Relaxed surfaces of Cs2ScKB2O6 (P21)

Miller indices refer to the conventional cell with roughly a = 8.0 Å, b = 7.2 Å, c = 7.6 Å, beta = 89.0°. A slab's termination, or an adsorbate's site, needn't be the most stable one. Unless it was free, the lattice is the bulk crystal's, which may come from another functional.

A (001) slab (8 B, 8 Cs, 4 K, 24 O and 4 Sc atoms), relaxed in r2SCAN:
48
Lattice="7.152 0 0 0 8.0153 0 0 0 30.1788" pbc="T T F"
K 1.022 2.957 8.341
Cs 4.387 1.03 8.369
O 3.444 3.758 8.692
B 2.993 4.949 9.107
O 3.701 6.154 9.135
O 1.577 0.56 9.349
O 1.703 5.099 9.72
B 0.498 0.637 10.183
O 6.713 1.641 10.196
Sc 2.333 6.914 10.444
Cs 5.958 4.924 10.67
O 0.38 7.666 11.175
O 3.98 0.195 11.293
Cs 2.404 2.971 11.888
Sc 5.925 0.902 12.042
O 3.103 6.257 12.302
B 4.047 7.248 12.316
O 5.258 2.719 12.755
O 5.098 7.358 13.187
B 6.498 2.867 13.417
O 0.057 1.653 13.472
O 6.964 4.029 13.893
K 4.548 4.969 14.308
Cs 0.868 6.727 14.313
Cs 4.444 0.926 15.866
K 0.972 2.685 15.871
O 3.388 3.625 16.286
O 3.633 6 16.707
B 2.922 4.786 16.762
O 1.522 0.295 16.992
O 1.682 4.934 17.424
B 0.471 0.405 17.863
O 6.679 1.396 17.876
Sc 2.349 6.752 18.137
Cs 5.98 4.683 18.291
O 0.404 7.459 18.886
O 3.956 8.003 19.004
Cs 2.382 2.729 19.508
Sc 5.909 0.739 19.735
O 3.137 6.013 19.983
B 4.074 7.017 19.996
O 5.279 2.554 20.459
O 5.153 7.094 20.83
O 0.125 1.499 21.044
B 6.569 2.704 21.072
O 7.02 3.895 21.487
K 4.598 4.697 21.838
Cs 0.811 6.623 21.809

A (101) slab (8 B, 8 Cs, 4 K, 24 O and 4 Sc atoms), relaxed in r2SCAN:
48
Lattice="7.152 0 0 0 10.9626 0 0 0 28.0245" pbc="T T F"
Cs 4.365 6.685 8.446
O 6.622 8.268 9.341
O 1.64 7.118 9.44
Cs 2.293 10.376 9.709
K 4.688 2.643 9.888
B 0.496 7.63 9.973
O 6.955 1.638 10.232
O 5.186 10.921 10.453
B 6.468 0.497 10.717
O 3.655 5.083 10.79
O 3.961 8.09 11.111
Sc 5.91 9.098 11.125
Sc 2.325 6.606 11.371
O 0.408 7.594 11.394
O 0.066 10.61 11.573
B 2.975 4.238 11.69
O 3.46 3.06 12.113
O 1.766 4.8 12.149
K 1.003 2.16 12.487
B 4.064 8.082 12.52
Cs 6.013 5.259 12.903
O 5.129 8.747 13.055
O 3.128 7.348 13.192
Cs 4.461 0.843 13.754
Cs 0.885 9.133 14.27
O 6.704 2.627 14.833
O 1.553 1.229 14.969
Cs 2.437 4.717 15.121
B 0.488 1.894 15.504
K 4.579 7.816 15.537
O 5.342 5.175 15.875
O 7.036 6.915 15.911
B 6.551 5.738 16.334
O 3.642 10.328 16.451
O 3.984 2.381 16.631
Sc 5.901 3.369 16.653
Sc 2.334 0.878 16.899
O 0.385 1.885 16.913
O 0.079 4.893 17.235
B 2.892 9.478 17.307
O 1.61 10.017 17.572
O 3.379 8.337 17.793
B 4.072 2.346 18.052
K 1.112 7.333 18.137
Cs 5.869 10.562 18.316
O 5.216 2.858 18.585
O 3.046 1.708 18.684
Cs 0.789 3.29 19.579

A (201) slab (12 B, 12 Cs, 6 K, 36 O and 6 Sc atoms), relaxed in r2SCAN:
72
Lattice="7.152 0 0 0 17.14 0 0 0 28.6129" pbc="T T F"
Cs 2.309 1.639 8.396
Cs 4.514 14.918 8.477
O 6.787 16.695 8.812
O 4.955 2.277 9.053
O 5.708 4.586 9.112
B 5.904 3.287 9.277
O 1.777 15.608 9.32
B 0.665 16.333 9.629
O 7.081 2.73 9.912
Sc 6.028 0.97 10.148
K 0.642 5.314 10.185
O 4.166 17.021 10.574
O 0.63 16.871 10.947
K 4.834 11.615 11.173
O 3.794 14.151 11.262
Sc 2.495 15.809 11.288
B 4.234 0.433 11.868
Cs 4.43 4.37 11.854
O 7.073 10.732 11.896
O 5.274 1.278 12.125
Cs 2.377 8.646 12.106
O 6.652 6.444 12.333
B 3.1 13.663 12.384
O 5.233 9.294 12.634
O 1.906 14.374 12.635
B 6.536 9.841 12.726
O 3.278 0.005 12.751
O 1.577 5.256 12.809
Cs 0.985 1.999 13.144
Cs 6.161 15.091 13.134
B 0.469 5.974 13.169
O 3.557 12.67 13.166
Sc 5.896 7.733 13.811
O 0.093 9.285 13.821
K 1.104 12.002 13.833
O 3.937 6.84 14.088
O 0.361 6.343 14.525
K 4.68 1.181 14.78
O 3.669 3.898 14.792
Sc 2.32 5.451 14.802
O 7.133 0.513 15.446
B 4.045 7.209 15.444
Cs 4.561 11.184 15.469
Cs 2.585 15.232 15.479
O 5.153 7.928 15.804
B 2.96 3.343 15.887
O 6.854 13.178 15.861
O 1.657 3.89 15.979
O 5.482 15.95 15.978
B 6.676 16.661 16.229
O 3.076 6.74 16.28
Cs 5.953 4.537 16.507
O 1.698 11.905 16.488
O 3.497 2.451 16.717
B 0.658 12.75 16.745
Cs 0.854 8.813 16.759
Sc 6.071 14.514 17.325
K 1.258 1.568 17.44
O 0.218 16.172 17.351
O 4.206 13.453 17.666
O 0.59 13.302 18.039
K 4.218 7.869 18.428
Sc 2.452 12.214 18.465
O 3.505 10.453 18.7
B 4.241 13.991 18.983
B 2.328 9.896 19.336
O 5.353 14.716 19.293
O 2.132 8.597 19.501
O 1.379 10.906 19.56
O 3.211 13.628 19.8
Cs 0.938 15.406 20.136
Cs 5.885 11.544 20.217

A (100) slab (8 B, 8 Cs, 4 K, 24 O and 4 Sc atoms), relaxed in r2SCAN:
48
Lattice="7.152 0 0 0 7.6703 0 0 0 32.7731" pbc="T T F"
O 5.806 7.579 8.756
K 0.776 0.975 9.359
Cs 2.378 4.701 9.469
B 5.962 6.504 9.504
O 4.981 5.529 9.761
O 7.119 6.262 10.344
O 6.83 2.96 10.726
Cs 4.582 0.98 11.332
Sc 6.021 4.807 11.311
B 0.656 2.985 11.677
O 1.699 2.101 11.778
O 4.136 4.032 12.167
O 0.645 4.063 12.578
O 5.281 5.95 12.945
B 4.229 5.092 13.089
Sc 2.5 3.267 13.382
Cs 0.998 7.096 13.503
O 3.285 5.109 14.084
O 3.757 1.827 14.189
O 1.803 2.594 15.212
K 4.663 7.157 15.295
B 3.045 1.941 15.394
Cs 6.111 3.538 15.413
O 7.086 6.71 16.192
O 3.51 1.527 16.581
Cs 2.535 4.7 17.36
B 6.621 6.297 17.379
K 1.087 1.081 17.478
O 5.379 5.643 17.562
O 0.181 6.41 18.584
O 6.861 3.128 18.689
Cs 4.574 1.142 19.27
Sc 6.076 4.971 19.391
B 0.653 3.145 19.684
O 1.705 2.287 19.828
O 4.221 4.174 20.195
O 0.56 4.205 20.606
O 5.275 6.137 20.995
B 4.232 5.252 21.096
Cs 1.006 7.258 21.441
Sc 2.445 3.431 21.463
O 3.254 5.278 22.047
O 3.543 1.975 22.43
O 1.405 2.709 23.012
B 2.386 1.734 23.269
Cs 5.954 3.536 23.304
K 4.352 7.262 23.414
O 2.23 0.659 24.017
